Relaxed structures: R-3m HgIn(10-14) on Pmc21 AlGaN2(110) [wurtzite (10-10)]

4 cells of HgIn(10-14) on 3 of AlGaN2(110), with [20-2-1] along [1-10]; the film is strained by +4.0% and +3.7% in the plane and −4.9% along its normal. The learned potential PET-MAD placed the film on the substrate, for up to three pairs of terminations. DFT then relaxed up to 6 Å on each side of the interface, with the rest of the substrate held and the rest of the film rigid, and the same atoms of each slab alone.

The interface (42 Al, 42 Ga, 24 Hg, 24 In and 84 N atoms), relaxed in r2SCAN+rVV10:
216
Lattice="0 6.2776 0 -15.2632 0 0 0 0 43.2" pbc="T T F"
N -14.599 0.733 6.522
N -9.511 0.733 6.522
N -4.424 0.733 6.522
N -14.666 3.94 6.52
N -9.578 3.94 6.52
N -4.49 3.94 6.52
Al -12.853 0.768 6.744
Al -7.765 0.768 6.744
Al -2.677 0.768 6.744
Ga -12.872 3.917 6.744
Ga -7.784 3.917 6.744
Ga -2.696 3.917 6.744
Ga -15.234 2.321 7.296
Ga -10.147 2.321 7.296
Ga -5.059 2.321 7.296
Al -15.242 5.492 7.303
N -12.045 5.51 7.335
Al -10.155 5.492 7.303
N -6.957 5.51 7.335
Al -5.067 5.492 7.303
N -1.869 5.51 7.335
N -12.101 2.312 7.396
N -7.013 2.312 7.396
N -1.926 2.312 7.396
N -14.608 2.307 9.217
Al -12.729 2.336 9.237
N -9.52 2.307 9.217
Al -7.641 2.336 9.237
N -4.433 2.307 9.217
Al -2.553 2.336 9.237
N -14.685 5.511 9.176
Ga -12.74 5.49 9.236
N -9.598 5.511 9.176
Ga -7.652 5.49 9.236
N -4.51 5.511 9.176
Ga -2.564 5.49 9.236
Al -15.25 0.778 10.088
N -12.06 0.804 10.078
Al -10.162 0.778 10.088
N -6.972 0.804 10.078
Al -5.074 0.778 10.088
N -1.885 0.804 10.078
Ga -15.247 3.901 10.09
N -12.126 3.882 10.114
Ga -10.159 3.901 10.09
N -7.039 3.882 10.114
Ga -5.071 3.901 10.09
N -1.951 3.882 10.114
N -14.683 0.807 11.893
Ga -12.722 0.782 11.907
N -9.595 0.807 11.893
Ga -7.634 0.782 11.907
N -4.507 0.807 11.893
Ga -2.546 0.782 11.907
N -14.608 3.876 11.933
Al -12.72 3.909 11.914
N -9.52 3.876 11.933
Al -7.632 3.909 11.914
N -4.433 3.876 11.933
Al -2.544 3.909 11.914
Al -10.176 2.348 12.816
Al -5.088 2.348 12.816
Al 0 2.348 12.816
N -12.064 2.38 12.798
N -6.976 2.38 12.798
N -1.889 2.38 12.798
N -12.139 5.449 12.838
N -7.051 5.449 12.838
N -1.963 5.449 12.838
Ga -10.178 5.475 12.823
Ga -5.09 5.475 12.823
Ga -0.002 5.475 12.823
N -14.683 2.379 14.613
Ga -12.722 2.354 14.627
N -9.595 2.379 14.613
Ga -7.634 2.354 14.627
N -4.507 2.379 14.613
Ga -2.546 2.354 14.627
Al -12.72 5.481 14.634
Al -7.632 5.481 14.634
Al -2.544 5.481 14.634
N -14.608 5.448 14.653
N -9.52 5.448 14.653
N -4.433 5.448 14.653
Ga -10.178 0.769 15.543
Ga -5.09 0.769 15.543
Ga -0.002 0.769 15.543
Al -10.176 3.92 15.536
Al -5.088 3.92 15.536
Al 0 3.92 15.536
N -12.064 3.952 15.518
N -6.976 3.952 15.518
N -1.889 3.952 15.518
N -12.139 0.744 15.558
N -7.051 0.744 15.558
N -1.963 0.744 15.558
Ga -12.722 3.926 17.347
Ga -7.634 3.926 17.347
Ga -2.546 3.926 17.347
N -14.683 3.951 17.332
N -9.595 3.951 17.332
N -4.507 3.951 17.332
N -14.608 0.743 17.373
N -9.52 0.743 17.373
N -4.433 0.743 17.373
Al -12.72 0.775 17.354
Al -7.632 0.775 17.354
Al -2.544 0.775 17.354
N -12.064 5.524 18.237
N -6.976 5.524 18.237
N -1.889 5.524 18.237
N -12.139 2.316 18.278
Ga -10.178 2.341 18.263
N -7.051 2.316 18.278
Ga -5.09 2.341 18.263
N -1.963 2.316 18.278
Ga -0.002 2.341 18.263
Al -10.176 5.492 18.256
Al -5.088 5.492 18.256
Al 0 5.492 18.256
N -14.672 5.519 20.048
N -14.603 2.321 20.081
Al -12.71 2.347 20.069
N -9.513 2.32 20.102
Al -7.619 2.347 20.079
N -4.439 2.32 20.1
Al -2.545 2.345 20.088
Ga -12.712 5.497 20.068
N -9.582 5.519 20.054
Ga -7.622 5.497 20.07
N -4.504 5.519 20.052
Ga -2.545 5.5 20.075
N -12.047 0.817 20.937
Al -0.009 0.789 20.939
Al -10.164 0.78 20.969
N -6.973 0.812 20.954
Al -5.082 0.778 20.977
N -1.891 0.811 20.962
N -12.118 3.887 20.978
Ga -10.169 3.921 20.982
N -7.048 3.893 20.996
Ga -5.089 3.924 20.989
N -1.966 3.897 20.996
Ga -0.019 3.914 20.951
N -14.62 0.837 22.72
Ga -12.672 0.815 22.78
N -9.577 0.796 22.788
Ga -7.608 0.8 22.803
N -4.488 0.801 22.78
N -14.559 3.875 22.779
Al -12.677 3.896 22.788
N -9.513 3.91 22.848
Al -7.612 3.906 22.812
N -4.425 3.905 22.833
Al -2.529 3.907 22.843
Ga -2.528 0.803 22.854
Al -0.051 2.357 23.538
N -12.008 2.39 23.646
Al -10.178 2.352 23.636
N -6.965 2.385 23.648
Al -5.133 2.354 23.612
N -1.851 2.39 23.615
Ga -15.217 5.499 23.567
N -12.149 5.461 23.654
Ga -10.232 5.494 23.73
N -7.031 5.459 23.672
N -1.879 5.456 23.671
Ga -5.084 5.492 23.755
Hg -8.348 2.332 25.732
In -13.268 5.507 25.658
In -7.787 5.488 25.726
Hg -12.878 2.28 25.861
In -1.36 5.403 25.883
Hg -4.076 2.378 26.006
Hg -0.589 2.25 26.217
In -4.514 5.574 26.403
Hg -10.515 5.56 26.549
In -10.554 2.636 27.609
Hg -6.509 3.763 27.762
In -6.639 0.839 28.023
Hg -2.588 3.976 28.129
In -2.46 0.933 28.177
Hg -14.124 4.3 28.19
In -13.605 1.123 28.536
Hg -11.025 6.243 29.376
Hg -8.217 5.47 29.896
In -8.432 2.474 29.991
Hg -4.582 0.182 30.141
In -4.676 3.326 30.136
Hg -0.641 0.461 30.329
In -12.143 3.542 30.352
In -0.768 3.626 30.353
Hg -14.1 2.319 32.274
Hg -10.284 2.319 32.274
Hg -6.468 2.319 32.274
Hg -2.652 2.319 32.274
In -14.1 5.457 32.274
In -10.284 5.457 32.274
In -6.468 5.457 32.274
In -2.652 5.457 32.274
In -12.191 1.123 34.288
In -8.376 1.123 34.288
In -4.56 1.123 34.288
In -0.744 1.123 34.288
Hg -12.196 4.35 34.421
Hg -8.38 4.35 34.421
Hg -4.564 4.35 34.421
Hg -0.748 4.35 34.421
In -14.103 2.737 36.339
In -10.288 2.737 36.339
In -6.472 2.737 36.339
In -2.656 2.737 36.339
Hg -14.105 5.882 36.751
Hg -10.289 5.882 36.751
Hg -6.474 5.882 36.751
Hg -2.658 5.882 36.751

The strained slab of R-3m HgIn(10-14) alone (24 Hg and 24 In atoms), relaxed in r2SCAN+rVV10:
48
Lattice="0 6.2776 0 -15.2632 0 0 0 0 25.6" pbc="T T F"
Hg -11.856 2.748 7.272
Hg -4.179 2.69 7.271
Hg -0.956 2.713 7.265
Hg -8.634 2.779 7.252
In -4.099 5.807 7.538
In -1.047 5.832 7.543
In -8.725 5.907 7.541
In -11.773 5.869 7.56
In -6.405 0.021 9.387
In -14.05 0.193 9.416
Hg -6.41 3.128 9.373
Hg -14.043 3.302 9.394
Hg -2.574 4.22 9.76
Hg -10.218 4.254 9.755
In -10.221 1.222 9.989
In -2.59 1.183 9.969
Hg -4.538 6.008 11.698
Hg -12.172 6.054 11.711
Hg -8.269 6.059 11.711
Hg -0.642 6.054 11.722
In -12.172 3.006 11.81
In -8.268 3.013 11.811
In -4.538 2.96 11.796
In -0.641 2.998 11.81
Hg -14.036 2.238 13.917
Hg -10.22 2.238 13.917
Hg -6.404 2.238 13.917
Hg -2.588 2.238 13.917
In -14.036 5.376 13.917
In -10.22 5.376 13.917
In -6.404 5.376 13.917
In -2.588 5.376 13.917
In -12.127 1.042 15.931
In -8.312 1.042 15.931
In -4.496 1.042 15.931
In -0.68 1.042 15.931
Hg -12.132 4.269 16.064
Hg -8.316 4.269 16.064
Hg -4.5 4.269 16.064
Hg -0.685 4.269 16.064
In -14.04 2.656 17.982
In -10.224 2.656 17.982
In -6.408 2.656 17.982
In -2.592 2.656 17.982
Hg -14.041 5.801 18.394
Hg -10.226 5.801 18.394
Hg -6.41 5.801 18.394
Hg -2.594 5.801 18.394
